Relaxed point defects in AgCd2GaSe2S2 (Cm)

Each is one defect in a periodic cell, named by the atoms that it adds and removes. Nearby atoms may have rearranged, and its site needn't be the most stable one. Unless it was free, the lattice is the bulk crystal's, which may come from another functional.

Cd in place of one S atom (Ag6Cd13Ga6S11Se12, charge +2), relaxed in r2SCAN+rVV10:
48
Lattice="4.3397 -6.0694 6.5022 4.3397 6.0694 6.5022 -10.6486 -6.0694 6.4925" pbc="T T T"
Ga -1.66 -2.023 2.832
S -1.75 -0.004 4.201
Se -5.5 -4.161 5.431
Se 1.986 -1.994 5.395
Se 1.989 2.016 5.395
Cd 0.471 -4.034 5.641
Cd 0.402 0.013 5.586
Ag -3.02 -3.424 6.113
Ag -3.112 -0.005 6.517
Cd -4.055 -6.076 7.008
S 4.39 -4.063 7.93
S 4.398 4.057 7.924
S 4.436 -0.009 7.998
S -3.067 -2.035 8.09
Se 0.49 0 8.339
Se 0.448 -3.991 8.369
Se -7.116 -6.056 8.533
Ga 2.672 -4.055 9.34
Ga 2.662 -0.008 9.345
Cd -8.544 -8.123 9.359
Cd -8.547 -3.987 9.358
Ga -4.871 -2.054 9.448
Cd -0.892 -1.957 9.386
Cd -0.888 1.958 9.386
Ga -4.826 -6.071 9.488
Cd -0.424 -6.068 9.599
S 2.724 -2.048 10.682
S -4.847 -0.001 10.723
S 2.724 2.043 10.676
S -4.812 -8.111 10.804
S -4.823 -4.032 10.803
Se -1.166 -1.928 11.933
Se 6.349 0.011 11.904
Se -1.229 -6.073 11.956
Cd 4.812 -2.012 12.147
Cd -2.735 -8.145 12.253
Cd -2.747 -4.01 12.257
Cd -2.958 -0.011 12.38
Ag 1.317 -2.644 12.62
Ag -6.237 -8.075 12.95
Ag -6.186 -0.002 12.889
Ag -6.235 -4.08 12.96
S 1.278 -4.041 14.591
Se -2.689 -8.099 14.918
Se -2.687 -4.016 14.921
Se 4.792 -2.075 14.875
Cd -4.104 -6.055 15.865
Ga -0.527 -4.019 15.949

Cd in place of one S atom (Ag6Cd13Ga6S11Se12, charge -2), relaxed in r2SCAN+rVV10:
48
Lattice="4.3397 -6.0694 6.5022 4.3397 6.0694 6.5022 -10.6486 -6.0694 6.4925" pbc="T T T"
Ga -1.7 -1.808 2.909
S -1.614 -3.592 4.271
S -1.664 0.002 4.349
Se 2.118 -2.019 5.279
Se 2.123 2.012 5.281
Se -5.303 -4.143 5.424
Cd 0.548 -0.002 5.655
Cd 0.432 -3.895 5.784
Ag -2.93 -3.199 6.301
Ag 4.391 -1.928 6.657
Ag 4.398 1.937 6.656
S 4.34 -4.138 7.944
S 4.336 4.142 7.945
S -3.11 -1.817 8.24
Se 0.573 -0.009 8.347
S 4.193 0.003 8.262
Se 0.38 -4.181 8.439
Se -6.886 -6.072 8.494
Cd -1.735 -6.079 8.638
Cd -8.484 -8.04 9.215
Cd -8.482 -4.106 9.217
Cd -0.792 -2.001 9.346
Cd -0.793 1.979 9.35
Ga 2.644 -4.26 9.41
Ga -4.451 -6.082 9.621
Ga -4.865 -1.987 9.669
Ga 2.544 -0.008 9.977
S 2.737 -2.477 10.773
S -4.801 -0.003 10.941
S -4.776 -3.804 11.042
S -4.776 -8.346 11.052
Se -1.244 -6.074 11.35
Se 6.122 -0.002 11.838
Se -0.973 -1.941 11.92
Cd -2.533 -8.144 12.243
Cd -2.539 -4.008 12.245
Cd 4.78 -2.18 12.29
Cd -2.687 -0.004 12.377
Cd 1.613 0.006 12.527
Ag 1.4 -2.858 12.796
Ag 8.535 0.006 12.833
Ag 0.91 -6.062 12.878
S 1.231 -4.239 14.741
Se -2.63 -8.066 14.943
Se -2.631 -4.078 14.944
Se 4.714 -1.902 14.946
Cd -4.204 -6.074 15.799
Ga -0.525 -4.089 16.172

Cd in place of one S atom (Ag6Cd13Ga6S11Se12, charge +1, atomic moments summing to 0.6 μB), relaxed in r2SCAN+rVV10:
48
Lattice="4.3397 -6.0694 6.5022 4.3397 6.0694 6.5022 -10.6486 -6.0694 6.4925" pbc="T T T"
Ga -1.68 -1.986 2.877
S -1.776 -0.001 4.254
Se 1.965 -1.997 5.35
Se -5.44 -4.102 5.436
Se 1.973 2.01 5.353
Cd 0.451 -4.039 5.646
Cd 0.389 0.009 5.599
Ag -2.965 -3.558 6.201
Cd -3.177 -6.076 7.486
S 4.374 -4.104 7.97
S 4.379 -0.01 7.965
S 4.378 4.09 7.965
S -3.109 -2.003 8.068
Se 0.451 0.002 8.34
Se 0.458 -3.983 8.361
Se -7.085 -6.061 8.465
Cd -8.498 -8.116 9.314
Cd -0.782 -6.07 9.272
Cd -8.502 -4.008 9.317
Ga 2.629 -0.003 9.349
Ga 2.654 -4.088 9.382
Cd -0.938 -1.974 9.391
Cd -0.933 1.978 9.394
Ga -4.89 -2.025 9.482
Ga -4.887 -6.068 9.561
S 2.719 -2.045 10.667
S 2.711 2.042 10.666
S -4.799 0 10.764
S -4.878 -8.184 10.86
S -4.878 -3.954 10.857
Se -1.29 -6.068 11.747
Se -1.1 -1.969 11.935
Se 6.333 0.008 11.857
Cd 4.798 -2.018 12.149
Cd -2.725 -8.169 12.206
Cd -2.726 -3.97 12.208
Cd -2.762 -0.001 12.295
Ag 1.373 -2.521 12.694
Ag -6.219 -0.005 12.874
Ag -6.306 -8.139 12.994
Ag 1.067 -6.066 12.979
Ag -6.293 -4.026 12.997
S 1.237 -4.063 14.573
Se -2.692 -8.074 14.891
Se -2.687 -4.053 14.893
Se 4.803 -2.083 14.863
Cd -4.153 -6.062 15.814
Ga -0.546 -4.043 15.986

Cd in place of one Se atom (Ag6Cd13Ga6S12Se11, charge +2), loosely relaxed in r2SCAN+rVV10:
48
Lattice="4.3397 -6.0694 6.5022 4.3397 6.0694 6.5022 -10.6486 -6.0694 6.4925" pbc="T T T"
Ga -1.687 -2.068 2.955
S -1.678 -0.012 4.298
Se -5.464 -3.945 5.274
Se 2.038 -2.078 5.329
Se 2.028 2.069 5.328
Cd 0.569 -0.008 5.609
Cd 0.464 -4.076 5.7
Ag -3.035 -4.154 6.407
Ag -2.569 -0.026 6.613
S -3.171 -2.061 7.904
S 4.368 -0.01 7.948
S 4.364 -4.081 8.007
S 4.359 4.061 8.004
S -3.098 -6.076 8.064
Se -7.039 -6.071 8.342
Se 0.471 -0.011 8.349
Se 0.451 -4.095 8.451
Cd -0.988 -2.023 9.238
Cd -0.992 2.007 9.222
Cd -8.483 -8.106 9.286
Cd -8.473 -4.023 9.285
Ga -4.894 -6.083 9.399
Cd -0.995 -6.081 9.423
Ga -4.843 -1.987 9.418
Ga 2.662 -0.009 9.408
Ga 2.655 -4.028 9.457
S -4.857 -8.109 10.728
S -4.884 -4.04 10.718
S 2.676 -2.006 10.762
S -4.749 -0.002 10.769
S 2.681 1.989 10.764
Se -1.133 -2.156 11.792
Se 6.376 -0.006 11.884
Cd -2.557 -0.01 12.15
Cd -2.81 -8.132 12.174
Cd -2.889 -3.967 12.207
Cd 4.798 -2 12.202
Cd -0.779 -6.012 12.281
Ag 1.302 -1.926 12.909
Ag -6.189 -0.009 12.922
Ag -6.223 -8.143 12.962
Ag -6.232 -4.021 12.964
S 1.162 -4.036 14.39
Se -2.668 -8.011 14.839
Se -2.675 -4.123 14.856
Se 4.791 -1.992 14.948
Cd -4.227 -6.073 15.855
Ga -0.499 -4.088 15.92

Cd in place of one Se atom (Ag6Cd13Ga6S12Se11, charge -2), relaxed in r2SCAN+rVV10:
48
Lattice="4.3397 -6.0694 6.5022 4.3397 6.0694 6.5022 -10.6486 -6.0694 6.4925" pbc="T T T"
Ga -1.695 -2.064 2.949
S -1.73 0 4.214
S -1.701 -4.025 4.33
Se 1.934 -1.996 5.313
Se 1.945 1.996 5.294
Se -5.623 -3.849 5.377
Cd 0.432 -4.049 5.746
Cd 0.357 0.005 5.736
Ag -10.622 -6.06 6.498
Ag -3.19 -3.892 6.477
Ag -2.552 0.026 6.547
S -3.315 -6.059 7.775
S 4.296 -3.958 7.925
S 4.308 3.973 7.926
S -3.121 -1.97 8.114
S 4.415 0.008 8.085
Se -7.144 -6.074 8.386
Se 0.415 -4.091 8.428
Se 0.573 0.008 8.47
Cd -8.543 -3.968 9.233
Cd -8.542 -8.18 9.254
Cd -1.204 -6.083 9.325
Cd -0.908 -1.992 9.34
Ga -4.916 -6.076 9.381
Cd -0.908 2.006 9.355
Ga 2.64 -4.009 9.457
Ga 2.743 0 9.589
Ga -4.828 -2.117 9.757
S -4.76 -7.908 10.824
S -4.735 -4.261 10.839
S 2.632 -2.042 10.832
S -4.813 0.018 10.86
Cd -2.277 -7.517 11.533
Cd -2.269 -4.662 11.596
Se 6.316 -0.002 11.806
Se -1.299 -2.236 11.86
Cd 4.775 -2.029 12.232
Cd -2.661 -0.003 12.215
Ag -6.271 -7.937 12.865
Ag -6.267 -4.17 12.864
Ag 1.123 -2.154 12.976
Cd -0.919 -6.096 13.658
S 1.221 -4.074 14.624
Se -2.557 -8.147 14.867
Se -2.576 -3.995 14.854
Se 4.768 -1.985 14.913
Cd -3.971 -6.077 15.759
Ga -0.506 -3.959 16.226

Cd in place of one Se atom (Ag6Cd13Ga6S12Se11, charge +1, atomic moments summing to 0.6 μB), loosely relaxed in r2SCAN+rVV10:
48
Lattice="4.3397 -6.0694 6.5022 4.3397 6.0694 6.5022 -10.6486 -6.0694 6.4925" pbc="T T T"
Ga -1.69 -2.072 2.952
S -1.678 -0.011 4.297
Se -5.496 -3.925 5.266
Se 2.043 -2.069 5.29
Se 2.032 2.059 5.285
Cd 0.566 -0.009 5.617
Cd 0.476 -4.071 5.692
Ag -3.08 -4.158 6.404
Ag -2.553 -0.025 6.65
S -3.191 -2.069 7.907
S 4.354 -4.071 8
S 4.343 -0.008 7.955
S 4.351 4.052 8.002
S -3.128 -6.079 8.054
Se -6.999 -6.072 8.33
Se 0.452 -4.088 8.436
Se 0.45 -0.011 8.361
Cd -8.446 -8.108 9.234
Cd -8.439 -4.025 9.229
Cd -1.031 -2.037 9.231
Cd -1.037 2.015 9.216
Cd -1.02 -6.082 9.374
Ga 2.646 -0.011 9.413
Ga -4.868 -6.082 9.51
Ga 2.653 -4.026 9.452
Ga -4.83 -1.999 9.512
S -4.87 -4.057 10.739
S -4.835 -8.09 10.755
S 2.673 -2.01 10.769
S -4.758 -0.013 10.797
S 2.677 1.991 10.77
Se -1.159 -2.174 11.783
Se 6.375 -0.007 11.844
Cd -2.789 -8.032 12.189
Cd -0.722 -5.983 12.212
Cd -2.888 -4.041 12.237
Cd 4.809 -2.008 12.193
Cd -2.573 -0.009 12.151
Ag -6.214 -8.129 12.944
Ag -6.226 -4.025 12.944
Ag 1.264 -1.931 12.91
Ag -6.196 -0.009 12.927
S 1.137 -4.037 14.398
Se -2.638 -8.017 14.84
Se -2.636 -4.122 14.87
Se 4.791 -2.003 14.934
Cd -4.195 -6.077 15.801
Ga -0.476 -4.084 16.034

Cd in place of one Ag atom (Ag5Cd13Ga6S12Se12, charge +1), relaxed in r2SCAN+rVV10:
48
Lattice="4.3397 -6.0694 6.5022 4.3397 6.0694 6.5022 -10.6486 -6.0694 6.4925" pbc="T T T"
Ga -1.694 -2.015 2.946
S -1.656 0.002 4.273
Se 2.033 -2.014 5.339
Se 2.031 2.026 5.342
Se -5.44 -4.018 5.353
Cd 0.421 -3.96 5.723
Cd 0.476 0.005 5.688
Ag -3.039 -4.023 6.467
Ag -3.068 -0.003 6.454
S -3.096 -6.071 7.974
S 4.395 -4.048 7.991
S -3.097 -2.005 8.022
S 4.401 0.001 7.994
S 4.395 4.049 7.99
Se -6.993 -6.066 8.36
Se 0.483 -4.05 8.401
Se 0.5 0.008 8.39
Cd -8.409 -8.077 9.305
Cd -0.983 -6.061 9.33
Cd -8.408 -4.057 9.308
Cd -0.945 -2.007 9.325
Cd -0.944 2.025 9.324
Ga -4.815 -6.069 9.411
Ga 2.645 -4.054 9.446
Ga -4.825 -2.053 9.441
Ga 2.672 0.001 9.418
S -4.816 -8.076 10.768
S -4.816 -4.058 10.767
S 2.679 -2.039 10.758
S -4.825 0.001 10.839
S 2.68 2.043 10.76
Se 6.224 0.007 11.782
Se -1.131 -6.062 11.861
Se -1.102 -2.039 11.857
Cd -2.677 -8.086 12.16
Cd -2.679 -4.04 12.163
Cd 4.759 -2.095 12.224
Cd -2.605 0.007 12.153
Ag -6.213 -8.071 12.938
Ag -6.209 -4.067 12.933
Ag 1.299 -2.051 12.972
Cd 8.528 0 12.951
S 1.244 -4.067 14.524
Se -2.649 -8.098 14.885
Se -2.646 -4.034 14.888
Se 4.824 -2.002 14.905
Cd -4.074 -6.067 15.744
Ga -0.483 -4.015 15.945

Cd in place of one Ga atom (Ag6Cd13Ga5S12Se12, charge -1), relaxed in r2SCAN+rVV10:
48
Lattice="4.3397 -6.0694 6.5022 4.3397 6.0694 6.5022 -10.6486 -6.0694 6.4925" pbc="T T T"
Ga -1.682 -2.033 2.93
S -1.708 -0.005 4.274
Se 1.971 -2.026 5.335
Se 1.973 2.022 5.333
Se -5.391 -4.073 5.352
Cd 0.438 -4.057 5.707
Cd 0.425 -0.001 5.665
Ag -2.96 -3.984 6.445
S -2.87 -6.075 7.794
S 4.361 -4.077 8.007
S -3.123 -1.991 8.019
S 4.379 -0.007 7.956
S 4.363 4.065 8.008
Se -7.167 -6.069 8.313
Se 0.494 -4.023 8.404
Se 0.483 0.002 8.376
Cd -8.459 -8.103 9.29
Cd -0.93 -6.066 9.307
Cd -8.461 -4.038 9.288
Cd -0.979 -2.009 9.317
Cd -0.978 2.018 9.318
Cd -4.763 -6.077 9.402
Ga 2.658 -4.049 9.435
Ga 2.667 -0.003 9.401
Ga -4.821 -1.997 9.502
S 2.697 -2.027 10.726
S 2.698 2.021 10.728
S -4.813 -0.004 10.807
S -4.822 -8.296 10.891
S -4.822 -3.851 10.891
Se -1.228 -6.069 11.831
Se 6.327 -0.002 11.815
Se -1.046 -1.995 11.853
Cd -2.672 -8.18 12.199
Cd -2.67 -3.956 12.2
Cd 4.779 -2.018 12.205
Cd -2.662 -0.001 12.188
Ag 1.176 -6.073 12.925
Ag 1.386 -2.096 12.946
Ag -6.264 -0.007 12.936
Ag -6.285 -8.144 12.97
Ag -6.283 -4.008 12.972
S 1.218 -4.087 14.522
Se -2.645 -8.087 14.905
Se -2.644 -4.055 14.906
Se 4.832 -2.039 14.904
Cd -4.121 -6.071 15.767
Ga -0.48 -4.085 16.005

Ga in place of one S atom (Ag6Cd12Ga7S11Se12, charge +1), loosely relaxed in r2SCAN+rVV10:
48
Lattice="4.3397 -6.0694 6.5022 4.3397 6.0694 6.5022 -10.6486 -6.0694 6.4925" pbc="T T T"
Ga -1.645 -2.016 2.819
S -1.791 -0.003 4.189
Se -5.433 -4.1 5.404
Se 1.926 -1.997 5.386
Se 1.925 2.003 5.388
Cd 0.455 -4.08 5.577
Cd 0.331 0.002 5.623
Ag -2.977 -3.795 6.278
Ga -3.065 -6.075 7.461
S 4.382 -0.008 7.94
S 4.44 -4.084 7.954
S 4.441 4.068 7.955
S -3.087 -2.122 8.062
Se 0.475 -4.028 8.326
Se 0.433 -0.003 8.348
Se -7.011 -6.067 8.475
Ga 2.694 -4.061 9.321
Ga 2.633 -0.004 9.325
Cd -8.451 -8.073 9.353
Ga -4.706 -6.075 9.45
Cd -8.452 -4.059 9.354
Cd -0.901 -2.023 9.368
Cd -0.902 2.012 9.37
Ga -4.869 -2.052 9.506
Cd -0.238 -6.072 9.741
S 2.708 -2.041 10.636
S 2.697 2.036 10.638
S -4.754 -0.005 10.749
S -4.858 -8.185 10.86
S -4.857 -3.957 10.859
Se 6.389 0.004 11.845
Se -1.09 -1.978 11.906
Se -1.329 -6.072 11.968
Cd 4.799 -1.98 12.086
Cd -2.754 -8.219 12.246
Cd -2.757 -3.924 12.252
Cd -2.742 -0.006 12.324
Ag 1.368 -2.281 12.774
Ag -6.161 -0.011 12.888
Ag -6.297 -8.13 12.959
Ag -6.295 -4.025 12.96
Ag 0.945 -6.065 13.306
S 1.253 -3.948 14.569
Se 4.814 -2.047 14.836
Se -2.679 -8.097 14.932
Se -2.678 -4.037 14.936
Cd -4.153 -6.068 15.792
Ga -0.529 -4.024 16.013

Ga in place of one S atom (Ag6Cd12Ga7S11Se12, charge +3), loosely relaxed in r2SCAN+rVV10:
48
Lattice="4.3397 -6.0694 6.5022 4.3397 6.0694 6.5022 -10.6486 -6.0694 6.4925" pbc="T T T"
Ga -1.579 -2.02 2.768
S -1.684 -0.01 4.105
Se 1.978 -1.979 5.392
Se 1.997 1.975 5.404
Se -5.496 -4.175 5.478
Cd 0.516 -4.071 5.647
Cd 0.359 0.005 5.631
Ag -2.948 -3.646 6.155
Ga -4.28 -6.08 7.017
Ag -3.366 0.021 7.118
S 4.477 4.015 7.846
S 4.47 -4.029 7.86
S 4.476 -0.007 8.018
S -3.015 -2.21 8.125
Se -7.101 -6.057 8.432
Se 0.505 -3.996 8.366
Se 0.508 -0.005 8.367
Ga 2.751 -4.068 9.276
Cd -8.551 -8.126 9.372
Cd -8.559 -3.992 9.383
Ga -4.873 -2.083 9.387
Cd -0.81 -1.985 9.412
Ga 2.702 -0.009 9.365
Cd -0.794 1.983 9.422
Ga -5.093 -6.077 9.69
Cd -0.087 -6.078 9.758
S -4.888 -0.002 10.636
S 2.786 -2.05 10.663
S 2.782 2.037 10.659
S -4.786 -8.065 10.824
S -4.782 -4.08 10.809
Se 6.434 0.005 11.941
Se -1.119 -6.084 12.027
Se -1.156 -1.923 11.972
Cd 4.873 -2 12.137
Cd -2.964 -0.019 12.177
Cd -2.695 -8.097 12.284
Cd -2.691 -4.07 12.272
Ag 1.394 -2.417 12.663
Ag -6.265 -8.02 12.935
Ag -6.227 -4.139 12.932
Ag -6.085 -0.002 12.899
S 1.337 -3.839 14.647
Se -2.702 -8.115 14.936
Se -2.687 -4.002 14.928
Se 4.856 -2.08 14.861
Cd -4.089 -6.049 15.906
Ga -0.525 -3.987 15.903

Ga in place of one S atom (Ag6Cd12Ga7S11Se12, charge -1), relaxed in r2SCAN+rVV10:
48
Lattice="4.3397 -6.0694 6.5022 4.3397 6.0694 6.5022 -10.6486 -6.0694 6.4925" pbc="T T T"
Ga -1.674 -2.057 2.91
Ga -1.73 -0.004 4.217
Se 1.799 -1.836 5.26
Se 1.835 1.854 5.266
Se -5.532 -4.046 5.366
Cd 0.491 -4.019 5.59
Cd 0.079 0.027 6.104
Ag -3.094 -4.075 6.416
Ag -2.701 0.004 6.547
Ag -10.577 -6.075 6.588
S 4.343 -3.883 7.826
S 4.326 3.876 7.831
S -3.105 -6.071 8
S -3.176 -2.053 8.014
S 4.352 -0.007 8
Se 0.462 -3.965 8.263
Se -7.007 -6.073 8.419
Se 0.471 0.002 8.67
Cd -8.599 -8.065 9.224
Cd -0.871 -6.064 9.171
Cd -8.588 -4.077 9.227
Cd -1.025 -2.098 9.319
Cd -1.026 2.098 9.326
Ga 2.678 -4.028 9.403
Ga -4.814 -6.072 9.452
Ga -4.85 -2.037 9.487
Ga 2.708 -0.008 9.526
S -4.736 -8.032 10.818
S -4.723 -4.107 10.81
S 2.686 -1.97 10.778
S -4.861 -0.005 10.81
S 2.671 1.958 10.777
Se -0.801 -6.068 11.759
Se 6.387 0.01 11.836
Se -1.182 -2.015 11.863
Cd 4.847 -2.044 12.095
Cd -2.546 -7.964 12.217
Cd -2.536 -4.164 12.22
Cd -2.744 0 12.221
Ag -6.412 -7.959 12.745
Ag -6.372 -4.191 12.753
Ag 1.258 -1.998 12.916
S 1.161 -4.015 14.524
Se 4.795 -2.1 14.767
Se -2.681 -8.112 14.926
Se -2.686 -4.029 14.928
Cd -4.153 -6.075 15.79
Ga -0.514 -4.038 15.994

Ga in place of one S atom (Ag6Cd12Ga7S11Se12, charge +2, atomic moments summing to 0.6 μB), relaxed in r2SCAN+rVV10:
48
Lattice="4.3397 -6.0694 6.5022 4.3397 6.0694 6.5022 -10.6486 -6.0694 6.4925" pbc="T T T"
Ga -1.598 -2.025 2.793
S -1.72 -0.013 4.133
Se 1.961 -1.986 5.394
Se 1.966 1.993 5.396
Se -5.474 -4.147 5.464
Cd 0.506 -4.077 5.648
Cd 0.357 0.006 5.624
Ag -2.948 -3.678 6.2
Ga -3.843 -6.081 6.976
S 4.457 -4.033 7.892
S 4.463 4.011 7.89
S 4.441 -0.006 8.001
S -3.038 -2.16 8.107
Se 0.491 -3.999 8.372
Se 0.488 -0.005 8.362
Se -7.114 -6.058 8.474
Ga 2.735 -4.07 9.295
Cd -8.505 -8.124 9.367
Ga -4.87 -6.07 9.449
Cd -8.512 -3.994 9.368
Cd -0.855 -1.983 9.413
Ga 2.678 -0.009 9.364
Cd -0.844 1.978 9.415
Ga -4.857 -2.073 9.464
Cd -0.138 -6.078 9.761
S 2.77 -2.053 10.66
S -4.815 0.001 10.703
S 2.767 2.033 10.665
S -4.822 -8.096 10.812
S -4.819 -4.04 10.804
Se 6.426 0.003 11.912
Se -1.253 -6.072 11.983
Se -1.127 -1.936 11.968
Cd 4.847 -1.988 12.147
Cd -2.746 -8.161 12.264
Cd -2.747 -3.985 12.265
Cd -2.891 -0.011 12.314
Ag 1.407 -2.401 12.702
Ag -6.265 -8.042 12.93
Ag -6.251 -4.119 12.921
Ag -6.114 -0.011 12.929
Ag 0.869 -6.059 13.503
S 1.309 -3.902 14.62
Se -2.675 -8.094 14.934
Se -2.668 -4.027 14.936
Se 4.839 -2.079 14.87
Cd -4.107 -6.057 15.869
Ga -0.513 -3.991 15.974

Ga in place of one Se atom (Ag6Cd12Ga7S12Se11, charge +1), loosely relaxed in r2SCAN+rVV10:
48
Lattice="4.3397 -6.0694 6.5022 4.3397 6.0694 6.5022 -10.6486 -6.0694 6.4925" pbc="T T T"
Ga -1.714 -2.139 2.931
S -1.609 -0.135 4.277
Se -5.572 -3.894 5.291
Se 2.032 -2.19 5.275
Se 1.979 2.047 5.297
Cd 0.607 -0.089 5.577
Cd 0.394 -4.122 5.786
Ag -3.167 -4.151 6.403
Ag -2.823 -0.159 6.516
Ag 4.309 6.024 6.528
S 4.293 3.927 7.942
S 4.29 -4.045 7.979
S -3.129 -2.111 7.993
S 4.409 -0.068 8.019
S -3.128 -6.047 8.089
Se 0.526 -0.069 8.332
Se -7.129 -6.105 8.409
Se 0.356 -4.214 8.541
Cd -8.532 -8.252 9.207
Cd -8.519 -3.964 9.234
Cd -0.959 -2.011 9.301
Cd -0.89 1.94 9.271
Ga -4.946 -6.101 9.43
Ga 2.616 -4.114 9.449
Ga -4.862 -2.053 9.44
Ga 2.689 -0.054 9.45
Cd -1.166 -6.17 9.772
S -4.765 -8.106 10.76
S -4.812 -4.095 10.765
S 2.601 -2.068 10.823
S -4.861 -0.021 10.79
S 2.639 1.942 10.781
Ga 0.421 -4.132 11.755
Se 6.284 -0.06 11.845
Se -1.426 -2.148 11.851
Cd -2.412 -7.618 12.013
Cd -2.545 -4.668 11.972
Cd -2.765 0.143 12.244
Cd 4.722 -2.053 12.289
Ag -6.21 -8.061 12.873
Ag -6.259 -4.19 12.888
Ag 1.041 -1.901 13.054
S 1.207 -4.094 14.499
Se -2.622 -8.081 14.749
Se -2.624 -4.131 14.732
Se 4.719 -1.944 15.019
Cd -4.061 -6.099 15.813
Ga -0.545 -4.077 15.965

Ga in place of one Se atom (Ag6Cd12Ga7S12Se11, charge +3), loosely relaxed in r2SCAN+rVV10:
48
Lattice="4.3397 -6.0694 6.5022 4.3397 6.0694 6.5022 -10.6486 -6.0694 6.4925" pbc="T T T"
Ga -1.612 -2.124 2.928
S -1.633 -0.077 4.234
Se -5.387 -3.895 5.157
Se 1.964 1.93 5.335
Se 2.098 -2.152 5.371
Cd 0.507 -4.148 5.696
Cd 0.513 -0.157 5.668
Ag -2.951 -0.249 6.307
Ag -3.006 -4.13 6.395
Ag 4.3 2.152 6.459
S -3.166 -2.081 7.928
S 4.335 0.042 7.94
S 4.427 -4.073 8.016
S 4.47 4.094 7.99
S -3.067 -6.068 8.058
Se -6.971 -6.135 8.33
Se 0.441 -0.148 8.389
Se 0.506 -4.1 8.45
Cd -0.986 1.914 9.097
Cd -0.829 -6.199 9.154
Cd -8.403 -8.151 9.349
Cd -8.408 -4.105 9.305
Cd -1.046 -2.138 9.28
Ga -4.834 -6.105 9.424
Ga 2.712 -4.075 9.444
Ga -4.874 -1.987 9.373
Ga 2.634 -0.037 9.412
S -4.99 -4.017 10.662
S -4.793 -8.098 10.78
S 2.664 -2.045 10.764
S -4.671 0.003 10.779
S 2.724 1.96 10.76
Se -1.225 -2.295 11.857
Se 6.432 -0.078 11.897
Cd 4.831 -2.064 12.095
Cd -2.463 0.081 12.162
Cd -2.798 -8.227 12.304
Ga -0.825 -4.92 12.526
Cd -3.54 -3.336 12.552
Ag 1.311 -1.895 12.892
Ag -6.117 0.067 12.887
Ag -6.174 -8.112 13.023
S 1.107 -4.084 14.315
Se -2.726 -8.021 14.887
Se -2.579 -4.229 14.863
Se 4.894 -2.144 14.852
Cd -4.295 -6.073 15.869
Ga -0.416 -4.055 16.003

Ga in place of one Se atom (Ag6Cd12Ga7S12Se11, charge -1), loosely relaxed in r2SCAN+rVV10:
48
Lattice="4.3397 -6.0694 6.5022 4.3397 6.0694 6.5022 -10.6486 -6.0694 6.4925" pbc="T T T"
Ga -1.734 -2.079 2.879
S -1.669 0.005 4.156
Se 1.951 -2.058 5.237
Se 1.949 2.062 5.231
Se -5.623 -3.883 5.301
Cd 0.468 0.002 5.619
Cd 0.413 -4.077 5.722
Ag -2.547 0.008 6.44
Ag -3.267 -4.019 6.507
S 4.292 -3.993 7.906
S 4.288 4.011 7.903
S -3.142 -6.072 7.98
S -3.149 -1.972 8.026
S 4.383 0.006 8.061
Se -7.095 -6.072 8.359
Se 0.386 -4.14 8.439
Se 0.524 0.001 8.374
Cd -8.516 -8.189 9.164
Cd -8.505 -3.95 9.159
Cd -0.955 -2.006 9.271
Cd -0.952 2.006 9.278
Ga -4.89 -6.087 9.417
Ga 2.607 -3.987 9.379
Ga 2.677 0.002 9.492
Cd -1.144 -6.074 9.682
Ga -4.776 -2.202 9.839
S -4.826 0.041 10.739
S 2.605 -2.028 10.796
S 2.606 2.033 10.797
S -4.746 -7.84 10.896
S -4.737 -4.373 10.924
Se -1.307 -2.198 11.796
Se 6.32 0 11.753
Cd -2.347 -7.527 11.922
Cd -2.338 -4.639 11.932
Cd 4.751 -1.991 12.222
Cd -2.698 0.004 12.163
Ag -6.307 -7.971 12.889
Ag -6.314 -4.146 12.891
Ag 1.055 -2.033 12.984
Ga -0.749 -6.092 14.085
S 1.197 -4.071 14.526
Se -2.512 -8.109 14.778
Se -2.526 -4.025 14.778
Se 4.727 -1.93 14.941
Cd -3.985 -6.079 15.699
Ga -0.444 -3.87 16.269
Ag -1.91 -6.054 19.393

Ga in place of one Se atom (Ag6Cd12Ga7S12Se11, charge +2, atomic moments summing to 0.7 μB), loosely relaxed in r2SCAN+rVV10:
48
Lattice="4.3397 -6.0694 6.5022 4.3397 6.0694 6.5022 -10.6486 -6.0694 6.4925" pbc="T T T"
Ga -1.721 -2.15 3.04
S -1.683 -0.093 4.332
Se -5.28 -3.965 5.101
Se 1.952 1.959 5.281
Se 2.085 -2.155 5.387
Cd 0.504 -0.134 5.671
Cd 0.543 -4.208 5.766
Ag -2.985 -4.323 6.533
S -3.183 -2.047 7.777
S 4.374 -4.278 7.948
S 4.361 -0.045 7.908
S 4.375 3.869 8.106
S -2.881 -6.168 8.242
Se -6.916 -6.143 8.353
Se 0.51 -0.11 8.38
Se 0.477 -4.182 8.502
Cd -0.978 1.952 8.99
Cd -1.044 -2.106 9.126
Cd -8.463 -4.092 9.23
Ga -4.792 -2.112 9.347
Cd -8.435 -8.092 9.368
Ga 2.707 -4.13 9.448
Ga 2.707 -0.084 9.435
Ga -4.748 -6.129 9.482
Cd -0.836 -6.091 9.84
S -4.763 -4.045 10.7
S -4.669 -0.072 10.711
S -4.789 -8.15 10.781
S 2.772 -2.069 10.761
S 2.735 1.876 10.83
Se -1.165 -2.214 11.755
Se 6.552 -0.042 11.753
Cd -2.709 -8.292 12.231
Cd 4.915 -1.977 12.218
Cd -2.498 0.165 12.176
Ga -1.254 -4.617 12.419
Cd -3.887 -2.492 12.648
Ag 0.864 -6.097 12.707
Ag -6.311 -4.064 12.836
Ag 1.359 -1.783 12.861
Ag -6.024 -0.367 12.896
Ag -6.17 -8.248 13.051
S 1.141 -4.058 14.246
Se -2.531 -4.143 14.607
Se -2.671 -8.086 14.831
Se 4.801 -1.959 14.975
Cd -4.173 -6.046 15.705
Ga -0.403 -4.077 15.922
